Relaxed structures from a DFT study of a vacancy of Mg next to interstitial H in MgO (Fm-3m)

They can include metastable forms, forms that only their symmetry keeps from distorting, and reference structures, such as a clean host or a free molecule. Many lattices were held, and may come from another functional. Learned potentials proposed many of the starting structures, and made any amorphous part.

A supercell with the defect (1 H, 79 Mg and 80 O atoms, net moment 1 μB), relaxed in HSE06:
160
Lattice="4.2038 8.4076 -8.4076 8.4076 8.4076 4.2038 8.4076 -8.4076 4.2038" pbc="T T T"
Mg 4.203 6.264 -6.371
Mg 6.344 8.407 -6.372
O 8.406 4.206 -6.305
O 6.297 6.312 -6.313
O 8.406 12.609 -6.305
O 8.393 2.115 -4.203
Mg 10.556 2.057 -4.206
O 2.103 4.207 -4.204
Mg 4.202 4.202 -4.209
O 6.299 4.214 -4.206
Mg 8.411 4.202 -4.206
O 10.499 4.223 -4.203
O 4.205 6.335 -4.224
Mg 6.302 6.309 -4.22
O 8.399 6.313 -4.207
Mg 10.504 6.31 -4.206
O 6.277 8.408 -4.224
Mg 8.407 8.408 -4.214
O 10.51 8.408 -4.202
Mg 12.609 8.408 -4.201
O 8.399 10.502 -4.207
Mg 10.505 10.505 -4.206
O 10.499 12.592 -4.203
Mg 10.469 0 -2.167
Mg 12.61 2.144 -2.166
Mg 6.307 0 -2.103
O 8.391 0 -2.095
O 12.609 0 -2.107
O 2.097 2.1 -2.102
Mg 4.208 2.108 -2.093
O 6.306 2.109 -2.102
Mg 8.406 2.106 -2.114
O 10.516 2.098 -2.108
O 14.705 2.095 -2.109
O 4.205 4.214 -2.108
Mg 6.307 4.208 -2.102
O 8.407 4.212 -2.096
Mg 10.507 4.208 -2.11
O 12.609 4.224 -2.09
Mg 14.714 4.204 -2.11
O 6.305 6.316 -2.099
Mg 8.405 6.302 -2.106
O 10.502 6.314 -2.095
Mg 12.608 6.31 -2.095
O 14.709 6.307 -2.099
Mg 16.812 6.299 -2.09
Mg 6.312 8.408 -2.088
O 8.401 8.408 -2.109
Mg 10.511 8.407 -2.103
O 12.604 8.408 -2.094
Mg 14.707 8.408 -2.099
O 16.793 8.408 -2.11
Mg 8.405 10.513 -2.107
O 10.502 10.501 -2.095
Mg 12.608 10.505 -2.095
O 14.709 10.508 -2.099
Mg 16.811 10.516 -2.09
Mg 10.507 12.607 -2.11
O 12.609 12.591 -2.09
Mg 14.714 12.611 -2.111
Mg 6.309 -2.106 -0.002
O 8.415 -2.097 -0.008
Mg 10.514 -2.098 -0.016
O 2.212 0 -0.007
Mg 4.232 0 -0.001
O 6.313 0 -0.001
Mg 8.407 0 -0.011
O 10.54 0 -0.023
Mg 2.054 2.057 -0.003
O 4.217 2.114 -0.003
Mg 6.309 2.106 -0.002
O 8.415 2.097 -0.008
Mg 10.514 2.099 -0.015
O 12.612 2.073 -0.02
Mg 14.71 2.098 -0.016
Mg 4.199 4.198 0.005
O 6.311 4.21 0.002
Mg 8.41 4.199 0
O 10.511 4.201 0
Mg 12.609 4.205 -0.005
O 14.707 4.193 -0.002
Mg 16.819 4.206 -0.002
Mg 6.309 6.305 0.017
O 8.408 6.325 0.024
Mg 10.507 6.306 0.012
O 12.607 6.308 0.007
Mg 14.71 6.3 0.002
O 16.801 6.292 0
Mg 18.964 6.35 -0.002
Mg 8.41 8.408 -0.045
O 10.488 8.408 0.026
Mg 12.613 8.408 0.007
O 14.707 8.408 0
Mg 16.786 8.408 0.001
O 18.806 8.408 -0.005
Mg 10.507 10.509 0.012
O 12.606 10.507 0.007
Mg 14.71 10.515 0.002
Mg 12.612 0 0.122
Mg 6.301 -4.197 2.11
O 8.41 -4.177 2.089
Mg 10.514 -4.196 2.108
Mg 4.204 -2.104 2.091
O 6.309 -2.098 2.1
Mg 8.41 -2.095 2.095
O 10.519 -2.091 2.097
Mg 12.615 -2.111 2.12
O 4.22 0 2.111
Mg 6.309 0 2.1
O 8.415 0 2.094
Mg 10.501 0 2.116
O 12.618 0 2.134
Mg 4.204 2.104 2.091
O 6.309 2.098 2.1
Mg 8.41 2.095 2.095
O 10.518 2.091 2.097
Mg 12.614 2.111 2.12
O 14.712 2.092 2.104
Mg 6.301 4.198 2.11
O 8.41 4.177 2.089
Mg 10.514 4.196 2.108
O 12.613 4.194 2.096
Mg 14.714 4.199 2.102
O 16.815 4.196 2.107
Mg 8.409 6.243 2.145
O 6.312 6.309 2.105
O 10.504 6.308 2.102
Mg 12.615 6.299 2.111
O 14.714 6.298 2.101
Mg 16.814 6.302 2.09
O 18.924 6.31 2.096
Mg 10.57 8.407 2.145
O 12.634 8.407 2.093
O 8.409 8.407 2.191
H 8.41 8.408 3.171
O 8.407 -6.191 4.198
Mg 8.407 -4.172 4.204
O 10.52 -4.186 4.201
O 8.407 -2.089 4.204
Mg 10.512 -2.099 4.21
O 12.618 -2.098 4.211
O 10.506 0 4.206
Mg 12.61 0 4.22
O 14.736 0 4.233
O 8.407 2.089 4.204
Mg 10.512 2.099 4.21
O 12.618 2.098 4.211
Mg 14.717 2.102 4.221
O 16.815 2.083 4.228
Mg 8.407 4.172 4.204
O 10.52 4.185 4.201
Mg 12.607 4.21 4.209
O 14.718 4.198 4.205
Mg 16.818 4.209 4.204
O 8.407 6.19 4.198
O 12.625 6.294 4.201
Mg 10.462 6.351 4.2
O 14.72 2.098 6.309
Mg 16.816 2.165 6.348
Mg 14.655 0 6.352
